Relaxed structures from a DFT study of a regular Hf-O bond near the interface of amorphous HfO2 on amorphous Al2O3

They can include metastable forms and reference structures, such as a clean host or a free molecule. Learned potentials proposed many of the starting structures, and made any amorphous part.

A reaction's end (Al52H2Hf40O158), relaxed in r2SCAN:
252
Lattice="11 0 0 0 11 0 0 0 23.3476" pbc="T T T"
Al 3.32 7.168 0.021
O 0.767 4.521 0.147
Hf 0.058 6.558 0.252
Hf 1.209 9.51 0.329
Hf 4.708 2.296 0.442
O 2.434 0.176 0.523
O 9.683 3.081 0.506
O 3.767 5.459 0.53
O 7.119 7.264 0.625
Hf 8.181 1.847 0.811
Hf 4.523 9.997 0.979
Hf 8.067 8.949 1.094
O 1.749 7.617 1.17
O 10.042 8.219 1.155
O 4.431 7.833 1.33
O 8.6 10.983 1.473
O 7.489 4.976 1.585
O 1.004 1.944 1.671
Hf 5.369 5.822 1.847
O 6.315 9.827 1.826
O 4.414 1.145 2.007
O 5.072 3.759 1.956
O 10.195 5.631 2.01
Hf 0.083 3.77 2.149
O 0.872 9.88 2.333
O 7.064 1.764 2.614
O 3.429 9.934 2.652
Hf 2.35 0.728 2.752
O 1.655 4.423 3.038
Hf 2.897 7.994 3.073
Hf 10.662 8.364 3.143
O 8.447 9.041 3.174
Hf 8.446 5.254 3.328
O 3.91 6.279 3.32
Hf 7.385 10.899 3.385
O 9.547 3.463 3.518
O 6.604 6.458 3.487
Hf 5.294 2.631 3.662
O 1.169 7.199 3.704
O 3.48 1.832 4.129
O 9.422 6.958 4.162
O 7.093 3.963 4.339
O 1.249 0.862 4.43
O 8.97 0.559 4.49
O 4.514 4.227 4.612
Hf 2.612 5.15 4.603
Hf 7.464 7.917 4.722
O 6.392 9.753 4.775
O 3.216 8.518 4.96
O 10.773 9.17 4.973
O 6.454 1.55 5.139
Hf 8.389 2.508 5.052
Hf 10.773 0.112 5.488
O 1.896 3.507 5.548
Hf 5.715 5.547 5.651
O 7.747 6.039 5.75
O 5.76 7.58 5.865
O 1.329 6.044 6.041
Hf 4.632 9.275 6.039
O 4.178 0.257 6.066
Hf 2.637 1.636 6.096
O 10.049 5.05 6.074
Hf 10.536 7.161 6.056
O 10.283 2.078 6.197
O 8.613 8.559 6.206
O 3.815 5.854 6.483
O 1.418 0.032 6.818
O 8.092 3.165 6.912
O 4.339 2.815 6.988
Hf 0.631 4.122 6.999
Hf 5.645 1.232 7.192
O 0.92 8.213 7.297
O 9.896 10.6 7.438
O 7.719 0.809 7.487
O 6.274 5.007 7.53
Hf 8.43 5.1 7.473
Hf 7.896 9.798 7.515
Hf 2.54 6.949 7.661
O 5.864 10.107 7.686
O 1.626 2.445 7.814
O 9.66 6.854 7.84
O 3.686 8.697 7.856
Hf 9.412 1.804 8.083
Hf 0.667 9.934 8.345
O 10.07 3.81 8.408
O 1.504 5.316 8.391
O 3.852 0.78 8.65
Hf 4.854 4.042 8.616
O 5.979 2.368 8.92
O 8.195 8.954 9.239
O 4.091 5.927 9.31
O 0.055 0.899 9.361
Hf 4.27 9.93 9.437
O 8.361 5.479 9.53
Hf 2.196 1.668 9.605
H 9.074 10.727 9.578
O 3.169 3.527 9.697
H 8.63 0.306 9.775
Hf 9.407 7.307 9.832
O 2.115 10.335 9.754
O 2.123 7.315 9.911
O 10.906 8.751 9.894
O 8.81 2.242 9.989
O 5.753 8.472 10.07
Hf 2.143 5.248 10.296
O 5.89 10.96 10.387
Hf 9.575 4.062 10.522
O 0.769 3.784 10.557
O 5.607 3.996 10.786
Hf 5.598 1.901 10.874
Hf 4.538 7.118 10.896
O 10.533 6.05 11.005
Hf 7.246 9.579 11.061
O 3.717 1.477 11.234
O 3.595 8.928 11.234
Hf 10.202 0.84 11.297
Hf 1.488 8.874 11.329
O 8.412 7.888 11.517
O 1.279 1.449 11.6
O 8.228 0.264 11.827
O 3.184 5.961 12.01
O 6.153 6.485 12.025
O 10.152 2.694 12.109
O 8.249 4.441 12.055
Al 6.514 4.736 12.062
O 10.974 10.12 12.106
Al 0.863 3.174 12.23
Al 2.742 1.209 12.725
O 6.464 2.095 12.699
Al 10.733 6.273 12.767
O 1.099 7.455 12.835
Al 7.492 7.323 12.975
O 6.796 9.084 12.981
O 0.63 4.772 13.104
O 2.122 10.464 13.223
Al 8.124 1.329 13.34
O 2.244 2.915 13.358
O 4.253 0.641 13.64
O 9.064 6.331 13.571
Al 2.72 6.621 13.63
O 9.835 0.736 13.691
O 6.574 4.585 13.859
Al 0.343 10.671 13.879
Al 8.365 4.538 13.98
O 3.532 8.198 14
Al 5.623 1.55 14.191
O 8.632 2.806 14.306
Al 3.572 10.021 14.261
O 7.013 0.474 14.533
O 4.363 5.864 14.478
Al 1.523 4.09 14.676
O 6.749 7.299 14.734
Al 6.824 9.707 14.655
O 0.872 1.204 14.896
Al 10.226 2.113 14.922
Al 4.888 7.529 15.016
Al 5.374 4.607 15.13
O 1.94 5.843 15.075
O 10.826 9.63 15.214
O 5.174 9.495 15.298
O 5.218 2.795 15.399
O 10.838 3.805 15.352
O 8.225 9.172 15.599
O 8.421 5.195 15.797
O 3.077 10.818 15.78
Al 8.207 7.292 15.879
Al 2.199 1.351 16.042
O 2.412 3.206 15.988
O 9.98 7.071 16.207
O 9.654 1.204 16.329
Al 9.322 10.405 16.347
Al 10.25 5.18 16.436
Al 0.056 8.446 16.504
O 4.3 7.338 16.681
Al 2.284 6.261 16.812
O 5.849 4.89 16.878
Al 4.346 10.304 17.001
Al 5.511 2.393 17.168
O 1.627 7.923 17.152
Al 7.634 4.659 17.329
O 5.311 0.719 17.356
O 7.252 2.847 17.366
O 0.732 5.504 17.355
O 7.36 7.171 17.477
Al 8.517 1.648 17.566
O 10.343 9.685 17.634
O 8.013 10.971 17.602
O 2.496 1.557 17.75
Al 2.542 3.396 17.782
Al 5.614 7.62 17.807
O 9.593 4.379 17.939
O 3.198 5.179 17.906
O 5.52 9.334 18.028
O 2.96 10.075 18.201
O 4.416 3.167 18.419
Al 4.911 4.983 18.457
Al 2.12 8.661 18.686
Al 6.86 10.264 18.69
O 1.173 3.545 18.951
Al 0.163 5.048 19.03
O 9.141 2.052 19.136
O 7.62 5.132 19.067
O 5.329 6.587 19.176
Al 10.695 10.376 19.233
Al 2.695 0.512 19.25
Al 8.012 6.984 19.264
O 0.862 0.635 19.549
O 9.732 6.892 19.506
O 7.65 8.873 19.501
Al 8.824 3.845 19.585
O 0.686 8.992 19.679
O 3.07 7.924 19.942
O 1.123 6.26 19.965
O 6.712 0.439 20.092
Al 1.006 2.306 20.198
O 2.759 1.995 20.292
O 5.364 4.444 20.274
Al 3.986 3.216 20.391
O 9.457 10.782 20.396
Al 8.274 1.285 20.535
O 10.271 4.238 20.545
Al 0.01 7.562 20.462
O 3.793 10.652 20.538
Al 2.698 6.318 20.779
O 7.845 3.05 20.862
Al 5.735 6.102 20.985
O 7.277 6.991 21.002
O 2.992 4.541 21.122
Al 3.994 8.896 21.14
Al 7.261 8.731 21.212
Al 5.296 0.319 21.259
O 5.079 2.252 21.424
O 5.675 9.385 21.544
Al 6.395 3.502 21.648
O 4.336 6.978 21.718
O 0.492 2.424 21.908
Al 9.551 10.635 22.143
O 0.078 8.101 22.173
O 8.485 1.021 22.312
Al 10.387 3.882 22.351
O 6.401 5.111 22.415
O 1.951 6.362 22.428
O 8.395 9.317 22.444
O 9.453 5.553 22.722
O 3.13 8.976 22.778
Al 2.519 4.576 22.899
O 0.09 10.966 22.887
O 5.192 0.402 23.041
O 2.843 2.813 23.231
Al 1.364 1.565 23.278
O 6.636 2.738 23.303
Al 7.787 5.742 23.332

A reaction's end (Al52H2Hf40O158), relaxed in r2SCAN:
252
Lattice="11 0 0 0 11 0 0 0 23.3476" pbc="T T T"
Al 3.31 7.177 0.019
O 0.759 4.529 0.15
Hf 0.049 6.565 0.255
Hf 1.201 9.524 0.33
Hf 4.707 2.311 0.429
O 2.425 0.188 0.513
O 9.676 3.087 0.51
O 3.757 5.474 0.531
O 7.097 7.263 0.632
Hf 8.175 1.845 0.798
Hf 4.518 10.005 0.967
Hf 8.055 8.952 1.096
O 1.738 7.628 1.173
O 10.029 8.221 1.159
O 4.423 7.845 1.327
O 8.591 10.98 1.459
O 7.486 4.989 1.601
O 1 1.954 1.673
Hf 5.371 5.842 1.841
O 6.304 9.834 1.829
O 5.07 3.777 1.935
O 4.396 1.17 1.999
O 10.193 5.641 2.021
Hf 0.069 3.777 2.158
O 0.858 9.898 2.333
O 7.048 1.766 2.58
O 3.416 9.947 2.631
Hf 2.349 0.74 2.749
O 1.642 4.423 3.051
Hf 2.902 8.007 3.07
Hf 10.66 8.373 3.141
O 8.44 9.049 3.175
O 3.907 6.29 3.316
Hf 8.44 5.262 3.351
Hf 7.379 10.913 3.383
O 9.541 3.472 3.537
O 6.591 6.471 3.501
Hf 5.285 2.64 3.633
O 1.177 7.224 3.717
O 3.493 1.817 4.144
O 9.428 6.975 4.173
O 7.089 3.959 4.344
O 8.995 0.573 4.445
O 1.265 0.869 4.441
O 4.513 4.23 4.602
Hf 2.62 5.158 4.602
Hf 7.471 7.936 4.734
O 6.393 9.766 4.782
O 3.256 8.563 4.944
O 10.766 9.177 4.979
O 6.436 1.546 5.074
Hf 8.38 2.494 5.065
Hf 10.779 0.118 5.479
O 1.927 3.511 5.567
Hf 5.718 5.555 5.633
O 7.757 6.04 5.728
O 5.783 7.59 5.894
O 1.337 6.047 6.037
O 4.19 0.259 6.114
Hf 2.639 1.63 6.107
O 10.062 5.074 6.088
Hf 10.556 7.174 6.061
Hf 4.653 9.272 6.06
O 10.309 2.102 6.174
O 8.599 8.581 6.234
O 3.818 5.892 6.439
O 1.426 0.02 6.824
O 8.104 3.199 6.915
O 4.372 2.81 6.997
Hf 0.641 4.127 6.996
Hf 5.686 1.247 7.131
O 7.798 0.841 7.193
O 0.937 8.214 7.299
O 9.918 10.629 7.436
O 6.281 5.01 7.51
Hf 8.438 5.126 7.466
Hf 7.953 9.846 7.54
Hf 2.557 6.95 7.66
O 1.603 2.427 7.827
O 9.647 6.889 7.841
O 3.708 8.697 7.85
O 5.914 10.182 7.761
Hf 9.435 1.813 8.041
O 10.081 3.812 8.405
O 1.497 5.327 8.389
Hf 0.666 9.932 8.366
Hf 4.923 4.013 8.637
O 3.856 0.806 8.743
O 6.031 2.285 8.932
H 7.278 0.267 9.321
O 4.13 5.891 9.282
O 8.361 9.117 9.311
O 0.009 0.827 9.371
O 8.368 5.477 9.521
Hf 4.249 9.931 9.464
Hf 2.186 1.684 9.634
O 3.195 3.525 9.633
H 7.848 0.567 9.693
Hf 9.423 7.317 9.841
O 2.112 10.333 9.774
O 2.216 7.295 9.901
O 10.983 8.678 9.905
O 8.883 2.185 9.966
O 5.778 8.45 10.005
Hf 2.192 5.223 10.273
Hf 9.582 4.057 10.51
O 0.811 3.758 10.555
O 5.663 10.872 10.693
O 5.619 3.978 10.761
Hf 5.526 1.874 10.887
Hf 4.54 7.12 10.857
O 10.526 6.026 11.001
Hf 7.241 9.589 11.038
O 3.606 8.91 11.249
Hf 10.206 0.84 11.297
O 3.64 1.613 11.291
Hf 1.501 8.866 11.351
O 8.373 7.86 11.486
O 1.246 1.434 11.628
O 8.249 0.262 11.764
O 8.24 4.428 12.032
Al 6.508 4.731 12.045
O 3.199 5.936 11.997
O 6.136 6.477 12.014
O 10.143 2.707 12.102
O 10.967 10.096 12.103
Al 0.851 3.179 12.24
O 6.452 2.083 12.679
Al 2.706 1.218 12.766
Al 10.728 6.263 12.762
O 1.102 7.434 12.826
Al 7.478 7.316 12.962
O 6.838 9.078 12.979
O 0.613 4.768 13.113
O 2.113 10.45 13.224
Al 8.114 1.325 13.312
O 2.214 2.917 13.384
O 4.232 0.646 13.646
O 9.054 6.323 13.556
Al 2.731 6.598 13.619
O 9.822 0.73 13.673
O 6.568 4.575 13.842
Al 0.327 10.655 13.871
Al 8.358 4.532 13.965
O 3.521 8.187 13.999
Al 5.617 1.543 14.181
O 8.621 2.799 14.289
Al 3.567 10.011 14.258
O 7.011 0.467 14.508
O 4.36 5.855 14.473
Al 6.822 9.7 14.644
Al 1.506 4.088 14.688
O 6.737 7.288 14.728
O 0.86 1.188 14.891
Al 10.212 2.105 14.912
Al 4.881 7.523 15.01
Al 5.374 4.601 15.121
O 1.938 5.836 15.072
O 10.808 9.621 15.209
O 5.168 9.492 15.283
O 5.218 2.79 15.39
O 10.822 3.794 15.356
O 8.21 9.167 15.607
O 8.411 5.188 15.789
O 3.066 10.809 15.779
Al 8.193 7.288 15.874
Al 2.183 1.342 16.045
O 2.397 3.197 15.994
O 9.967 7.065 16.203
O 9.64 1.198 16.318
Al 9.309 10.399 16.347
Al 10.238 5.176 16.433
Al 0.044 8.44 16.501
O 4.29 7.333 16.676
Al 2.278 6.259 16.808
O 5.839 4.884 16.873
Al 4.333 10.305 17
O 1.616 7.92 17.149
Al 5.504 2.393 17.163
Al 7.624 4.66 17.325
O 0.722 5.503 17.35
O 5.305 0.718 17.35
O 7.246 2.846 17.364
O 7.348 7.165 17.473
Al 8.512 1.648 17.562
O 10.336 9.683 17.632
O 8.005 10.971 17.601
O 2.486 1.551 17.752
Al 2.533 3.391 17.784
Al 5.603 7.618 17.802
O 9.584 4.381 17.938
O 3.188 5.176 17.906
O 5.508 9.332 18.019
O 2.95 10.074 18.203
O 4.408 3.165 18.417
Al 4.901 4.982 18.454
Al 2.109 8.659 18.683
Al 6.846 10.266 18.683
O 1.162 3.545 18.951
Al 0.155 5.05 19.027
O 9.14 2.05 19.131
O 7.61 5.131 19.064
O 5.318 6.587 19.172
Al 10.687 10.375 19.232
Al 2.685 0.511 19.254
Al 8 6.984 19.261
O 9.72 6.896 19.504
O 7.633 8.873 19.494
O 0.851 0.634 19.553
Al 8.816 3.845 19.58
O 0.677 8.992 19.679
O 3.061 7.927 19.94
O 1.112 6.262 19.964
O 6.701 0.44 20.086
Al 0.994 2.307 20.199
O 2.748 1.998 20.293
O 5.354 4.447 20.274
Al 3.974 3.221 20.392
O 9.444 10.775 20.391
Al 8.267 1.282 20.526
O 10.259 4.242 20.546
Al 10.997 7.563 20.462
O 3.786 10.656 20.537
O 7.833 3.046 20.849
Al 2.687 6.322 20.777
Al 5.725 6.106 20.984
O 7.266 6.994 20.997
O 2.983 4.547 21.122
Al 3.985 8.899 21.137
Al 7.25 8.734 21.207
Al 5.289 0.323 21.257
O 5.07 2.257 21.422
O 5.666 9.39 21.546
Al 6.389 3.508 21.639
O 4.327 6.984 21.716
O 0.484 2.431 21.91
Al 9.539 10.63 22.14
O 0.064 8.104 22.173
O 8.477 1.02 22.301
Al 10.38 3.889 22.353
O 6.396 5.116 22.415
O 1.941 6.371 22.427
O 8.382 9.313 22.443
O 9.443 5.558 22.728
O 3.121 8.983 22.775
Al 2.511 4.587 22.902
O 0.076 10.968 22.883
O 5.193 0.412 23.038
O 2.837 2.825 23.228
Al 1.361 1.58 23.279
O 6.636 2.747 23.29
Al 7.779 5.742 23.341

A reaction's end (Al52H2Hf40O158), relaxed in r2SCAN:
252
Lattice="11 0 0 0 11 0 0 0 23.3476" pbc="T T T"
Al 7.762 5.734 0.034
Al 3.288 7.174 0.037
O 0.738 4.523 0.164
Hf 0.027 6.548 0.284
Hf 1.173 9.502 0.32
Hf 4.692 2.305 0.422
O 2.399 0.169 0.518
O 9.653 3.085 0.523
O 3.734 5.474 0.547
O 7.052 7.25 0.664
Hf 8.149 1.836 0.814
Hf 4.471 10.01 0.988
Hf 8.014 8.946 1.108
O 1.714 7.619 1.186
O 9.976 8.187 1.176
O 4.386 7.844 1.354
O 8.554 10.966 1.464
O 7.459 4.983 1.638
O 0.956 1.944 1.657
O 6.261 9.831 1.828
O 5.042 3.773 1.914
Hf 5.344 5.845 1.856
O 4.354 1.153 1.987
O 10.155 5.609 2.044
Hf 0.004 3.745 2.174
O 0.816 9.885 2.323
O 6.979 1.754 2.548
Hf 2.284 0.718 2.727
O 3.381 9.934 2.675
O 1.607 4.414 3.025
Hf 2.849 7.996 3.097
Hf 10.602 8.384 3.152
O 8.383 9.041 3.191
O 3.86 6.287 3.342
Hf 8.412 5.247 3.397
Hf 7.291 10.91 3.387
O 6.55 6.447 3.536
Hf 5.215 2.623 3.604
O 9.485 3.444 3.572
O 1.107 7.217 3.716
O 3.4 1.831 4.088
O 9.395 6.974 4.191
O 8.929 0.562 4.415
O 1.175 0.862 4.399
O 7.023 3.942 4.377
O 4.457 4.232 4.557
Hf 2.555 5.103 4.58
Hf 7.449 7.945 4.777
O 6.306 9.725 4.763
O 6.333 1.501 4.993
O 3.187 8.462 5.009
O 10.71 9.165 4.997
Hf 8.283 2.446 5.118
Hf 10.687 0.122 5.46
O 1.784 3.482 5.527
Hf 5.728 5.532 5.558
O 7.753 6.013 5.712
O 5.705 7.529 5.878
Hf 2.554 1.597 6.022
O 4.102 0.208 6.053
O 10.059 5.062 6.122
O 1.366 6.067 6.05
Hf 10.563 7.162 6.061
Hf 4.608 9.241 6.06
O 10.211 2.05 6.238
O 8.514 8.595 6.298
O 3.836 5.598 6.652
O 1.382 0.014 6.772
O 4.222 2.755 6.773
O 8.065 3.222 6.935
O 7.68 0.879 6.992
Hf 0.579 4.049 7.033
Hf 5.565 1.226 7.111
O 0.916 8.225 7.321
O 9.898 10.612 7.381
O 6.279 5.023 7.48
Hf 8.409 5.128 7.488
Hf 7.912 9.928 7.605
Hf 2.507 6.929 7.694
O 5.848 10.174 7.734
O 1.627 2.4 7.818
O 9.683 6.867 7.842
O 3.696 8.66 7.89
Hf 9.241 1.727 8.09
Hf 4.614 4.166 8.225
Hf 0.644 9.97 8.317
O 1.547 5.209 8.373
O 10.034 3.723 8.48
O 3.842 0.793 8.68
O 5.811 2.514 8.726
H 8.416 0.227 9.129
O 4.034 5.991 9.28
O 8.185 8.907 9.258
O 10.936 0.898 9.373
O 8.362 5.523 9.536
Hf 4.295 9.934 9.457
Hf 2.208 1.686 9.618
O 3.255 3.521 9.653
O 1.877 7.23 9.82
Hf 9.408 7.339 9.83
O 2.095 10.335 9.768
O 8.3 2.49 9.874
O 10.852 8.874 9.924
O 5.788 8.498 10.079
Hf 2.186 5.216 10.301
O 5.851 0.039 10.451
H 8.198 1.758 10.511
Hf 9.608 4.117 10.521
O 0.842 3.742 10.588
Hf 5.496 2.106 10.699
O 5.571 4.125 10.892
Hf 4.715 7.026 10.887
O 10.525 6.028 11.01
Hf 7.28 9.662 10.986
O 3.581 8.763 11.128
O 3.682 1.562 11.243
Hf 1.513 8.708 11.247
Hf 10.405 0.514 11.317
O 8.489 7.963 11.534
O 1.287 1.374 11.633
O 8.378 0.331 11.652
O 10.057 2.516 11.831
O 3.233 5.995 11.963
O 8.342 4.486 12.089
Al 6.602 4.729 12.115
O 6.282 6.502 12.063
Al 0.764 3.074 12.23
O 0.107 9.926 12.268
O 6.569 2.146 12.525
Al 2.798 1.227 12.756
Al 10.741 6.238 12.778
O 1.157 7.352 12.818
O 6.88 9.159 12.947
Al 7.581 7.403 12.979
O 0.465 4.651 13.13
Al 8.286 1.435 13.18
O 2.211 10.562 13.339
O 2.175 2.89 13.367
O 4.364 0.691 13.606
O 9.979 0.751 13.632
O 9.109 6.383 13.605
Al 2.803 6.638 13.621
O 6.651 4.568 13.899
Al 8.444 4.582 14.006
O 3.597 8.238 13.981
Al 0.458 10.659 13.979
Al 5.756 1.627 14.054
O 8.782 2.846 14.231
Al 3.688 10.082 14.279
O 7.151 0.562 14.404
O 4.424 5.886 14.438
Al 6.899 9.812 14.601
Al 1.525 4.07 14.687
O 6.805 7.315 14.715
O 0.897 1.19 15.025
Al 10.285 2.103 14.975
O 1.98 5.826 15.037
Al 4.963 7.567 14.986
Al 5.41 4.615 15.126
O 5.265 9.542 15.266
O 10.861 9.632 15.276
O 5.292 2.786 15.362
O 10.894 3.778 15.456
O 8.25 9.212 15.587
O 8.476 5.184 15.812
O 3.196 10.887 15.799
Al 8.232 7.338 15.879
O 2.489 3.224 15.987
Al 2.272 1.38 16.076
O 9.992 7.085 16.243
O 9.631 1.198 16.326
Al 9.341 10.405 16.384
Al 10.28 5.19 16.469
O 4.335 7.351 16.639
Al 0.074 8.445 16.555
Al 2.322 6.275 16.791
O 5.869 4.904 16.871
Al 4.378 10.346 17.046
Al 5.544 2.399 17.151
O 1.661 7.934 17.162
Al 7.649 4.681 17.328
O 5.387 0.726 17.449
O 7.282 2.868 17.356
O 0.773 5.531 17.357
O 7.372 7.187 17.467
Al 8.521 1.651 17.581
O 8.029 10.974 17.625
O 10.347 9.68 17.678
O 2.541 1.586 17.779
Al 2.58 3.425 17.786
Al 5.624 7.626 17.794
O 3.23 5.203 17.902
O 9.638 4.417 17.982
O 5.512 9.333 18.033
O 2.959 10.1 18.208
O 4.448 3.185 18.411
Al 4.939 4.992 18.462
Al 2.134 8.677 18.701
Al 6.831 10.304 18.688
O 1.205 3.565 18.956
Al 0.192 5.057 19.033
O 9.147 2.071 19.145
O 7.627 5.147 19.063
O 5.343 6.601 19.17
Al 2.695 0.531 19.272
Al 8.003 7.013 19.27
Al 10.703 10.387 19.267
O 0.86 0.66 19.549
O 9.718 6.949 19.534
O 7.62 8.898 19.498
Al 8.839 3.87 19.597
O 0.71 9.013 19.714
O 3.082 7.928 19.946
O 1.119 6.283 19.973
O 6.709 0.456 20.11
Al 1.005 2.33 20.205
O 2.756 2.011 20.317
O 5.363 4.462 20.284
Al 3.984 3.234 20.403
O 9.453 10.791 20.414
Al 8.274 1.3 20.542
Al 0.009 7.582 20.485
O 3.784 10.661 20.55
O 10.287 4.258 20.561
Al 2.692 6.328 20.794
O 7.856 3.072 20.871
Al 5.728 6.119 20.999
O 7.264 7.008 21.003
O 2.986 4.553 21.136
Al 7.245 8.747 21.207
Al 3.985 8.903 21.153
Al 5.291 0.326 21.269
O 5.077 2.265 21.429
O 5.662 9.395 21.553
Al 6.398 3.518 21.651
O 4.322 6.984 21.734
O 0.468 2.428 21.911
O 0.066 8.112 22.204
Al 9.517 10.634 22.163
O 8.458 1.023 22.316
Al 10.367 3.887 22.366
O 6.393 5.123 22.428
O 1.926 6.366 22.437
O 8.369 9.31 22.457
O 9.421 5.555 22.749
O 3.104 8.977 22.784
Al 2.492 4.582 22.915
O 0.06 10.97 22.893
O 5.169 0.404 23.046
O 2.818 2.816 23.231
Al 1.337 1.568 23.272
O 6.626 2.751 23.294
